Relaxed structures: I4mm BaSrTi2O6(100) [perovskite (110)] on R3m BaTiO3(11-20)

1 cell of BaSrTi2O6(100) on 2 of BaTiO3(11-20), with [010] along [1-102]; the film is strained by +1.6% and +0.9% in the plane and +0.0% along its normal. The learned potential PET-MAD placed the film on the substrate, for up to three pairs of terminations. DFT then relaxed up to 6 Å on each side of the interface, with the rest of the substrate held and the rest of the film rigid, and the same atoms of each slab alone.

The interface (21 Ba, 84 O, 7 Sr and 28 Ti atoms), relaxed in r2SCAN+rVV10:
140
Lattice="0.0153 5.6645 0 -8.0031 0 0 0 0 51.84" pbc="T T F"
O -6.028 4.232 6.552
O -2.026 4.232 6.552
Ba -4.006 5.642 7.584
Ba -0.004 5.642 7.584
O -4.043 2.667 7.727
O -0.041 2.667 7.727
Ti -5.999 3.031 7.807
Ti -1.997 3.031 7.807
O -6.046 1.244 9.068
O -2.044 1.244 9.068
O -6.033 4.158 9.218
O -2.031 4.158 9.218
Ti -5.945 0.079 10.525
Ti -1.943 0.079 10.525
O -4.062 5.612 10.529
O -0.061 5.612 10.529
Ba -3.997 2.823 10.582
Ba 0.005 2.823 10.582
O -6.042 1.338 11.947
O -2.04 1.338 11.947
O -6.034 4.17 11.982
O -2.033 4.17 11.982
O -4.062 2.771 13.378
O -0.06 2.771 13.378
Ti -5.956 2.886 13.378
Ti -1.955 2.886 13.378
Ba -3.989 5.661 13.378
Ba 0.013 5.661 13.378
O -6.042 1.338 14.809
O -2.04 1.338 14.809
O -6.034 4.17 14.773
O -2.033 4.17 14.773
Ti -5.964 0.054 16.204
Ti -1.962 0.054 16.204
Ba -3.997 2.829 16.204
Ba 0.005 2.829 16.204
O -4.054 5.604 16.204
O -0.053 5.604 16.204
O -6.042 1.338 17.6
O -2.04 1.338 17.6
O -6.034 4.17 17.636
O -2.033 4.17 17.636
O -4.062 2.771 19.031
O -0.06 2.771 19.031
Ti -5.956 2.886 19.031
Ti -1.955 2.886 19.031
Ba -3.989 5.661 19.031
Ba 0.013 5.661 19.031
O -6.035 4.16 20.423
O -2.034 4.16 20.423
O -6.042 1.33 20.463
O -2.041 1.329 20.463
Ti -5.957 0.055 21.858
Ti -1.954 0.055 21.858
Ba -3.995 2.825 21.862
Ba 0.005 2.825 21.858
O -4.061 5.599 21.861
O -0.059 5.601 21.853
O -6.044 1.327 23.249
O -2.039 1.326 23.249
O -6.039 4.161 23.291
O -2.027 4.159 23.295
O -4.066 2.773 24.689
O -0.053 2.767 24.712
Ti -5.963 2.887 24.689
Ti -1.941 2.884 24.697
Ba -3.998 5.658 24.682
Ba 0 5.658 24.679
O -6.046 1.342 26.11
O -2.005 1.341 26.108
O -6.047 4.154 26.08
O -1.989 4.152 26.083
Ti -6.113 0.056 27.492
Ti -2.09 0.057 27.503
Ba -4.036 2.829 27.48
Sr -0.046 2.867 27.471
O -7.978 5.591 27.49
O -3.967 5.608 27.526
O -6.002 1.329 28.874
O -1.998 1.342 28.865
O -6.008 4.168 28.879
O -1.974 4.162 28.874
Sr -4.09 0.032 30.261
O -7.974 2.777 30.273
O -3.97 2.765 30.257
Ti -6.101 2.887 30.264
Ti -2.092 2.888 30.265
Ba -0.039 5.659 30.267
O -5.992 4.175 31.636
O -1.983 4.163 31.648
O -5.991 1.334 31.654
O -2.002 1.344 31.662
Ti -6.109 0.061 33.039
Ti -2.108 0.063 33.039
Ba -4.053 2.833 33.039
Sr -0.077 2.864 33.042
O -7.96 5.576 33.038
O -3.959 5.602 33.038
O -5.996 1.329 34.422
O -2 1.339 34.412
O -1.985 4.162 34.441
O -5.993 4.17 34.45
Sr -4.086 0.032 35.83
Ba -0.059 0.001 35.827
O -3.966 2.744 35.826
O -7.969 2.77 35.826
Ti -6.102 2.895 35.827
Ti -2.099 2.894 35.827
O -5.994 1.329 37.23
O -1.999 1.338 37.239
O -5.993 4.172 37.2
O -1.987 4.162 37.21
Ti -6.109 0.061 38.615
Ti -2.108 0.063 38.615
Ba -4.053 2.833 38.615
Sr -0.077 2.864 38.618
O -7.96 5.576 38.614
O -3.959 5.602 38.614
O -5.996 1.329 39.998
O -2 1.339 39.988
O -5.993 4.17 40.027
O -1.985 4.162 40.018
O -3.966 2.735 41.404
O -7.973 2.802 41.406
Ti -2.12 2.794 41.401
Ti -6.097 2.896 41.423
Sr -4.083 5.641 41.378
Ba -0.045 5.659 41.368
O -5.981 1.272 42.619
O -2.086 4.339 42.63
O -5.98 4.043 42.9
O -1.956 1.581 42.97
Ti -6.09 0.282 44.12
Sr -0.046 2.879 44.122
Ti -2.049 5.406 44.096
O -7.97 5.58 44.117
O -4.019 0.007 44.192
Ba -4.014 2.81 44.348
O -6.152 1.606 45.257
O -1.929 4.128 45.282

The strained slab of I4mm BaSrTi2O6(100) [perovskite (110)] alone (7 Ba, 42 O, 7 Sr and 14 Ti atoms), relaxed in r2SCAN+rVV10:
70
Lattice="0.0153 5.6645 0 -8.0031 0 0 0 0 32" pbc="T T F"
O -6.159 1.535 6.567
O -1.891 1.535 6.568
Ba -4.029 2.821 7.448
O -0.004 5.413 7.637
O -4.003 5.551 7.582
Ti -6.058 0.212 7.686
Ti -2.01 0.212 7.687
Sr -0.028 2.829 7.724
O -6.002 4.002 8.902
O -2.011 4.001 8.905
O -5.984 1.219 9.18
O -2.048 1.222 9.181
Sr -4.061 0.01 10.438
O -3.989 2.744 10.395
O -7.976 2.763 10.406
Ti -6.074 2.89 10.4
Ti -2.112 2.887 10.397
Ba -0.03 5.623 10.451
O -5.976 4.205 11.742
O -2.009 4.191 11.754
O -6.005 1.355 11.856
O -1.994 1.362 11.861
Ti -6.109 0.061 13.201
Ti -2.109 0.062 13.201
Ba -4.054 2.833 13.201
Sr -0.077 2.863 13.204
O -7.961 5.576 13.199
O -3.96 5.602 13.2
O -5.997 1.329 14.584
O -2 1.339 14.574
O -5.994 4.17 14.612
O -1.986 4.161 14.603
Sr -4.087 0.031 15.992
Ba -0.06 0.001 15.989
O -3.967 2.744 15.988
O -7.969 2.769 15.988
Ti -6.103 2.895 15.989
Ti -2.1 2.893 15.989
O -5.995 1.329 17.391
O -2 1.337 17.401
O -5.994 4.171 17.362
O -1.988 4.161 17.372
Ti -6.109 0.061 18.777
Ti -2.109 0.062 18.777
Ba -4.054 2.833 18.777
Sr -0.077 2.863 18.78
O -7.961 5.576 18.776
O -3.96 5.602 18.776
O -5.997 1.329 20.16
O -2 1.339 20.15
O -5.994 4.17 20.189
O -1.986 4.161 20.18
Sr -4.084 5.641 21.54
Ba -0.046 5.659 21.529
O -3.966 2.735 21.566
O -7.974 2.802 21.568
Ti -2.121 2.794 21.563
Ti -6.098 2.896 21.585
O -5.981 1.272 22.781
O -2.087 4.339 22.792
O -1.956 1.581 23.132
O -5.981 4.043 23.062
Ti -6.091 0.282 24.282
Sr -0.046 2.879 24.284
Ti -2.049 5.405 24.258
O -7.971 5.58 24.279
O -4.02 0.007 24.354
Ba -4.015 2.809 24.51
O -6.153 1.605 25.419
O -1.93 4.127 25.444
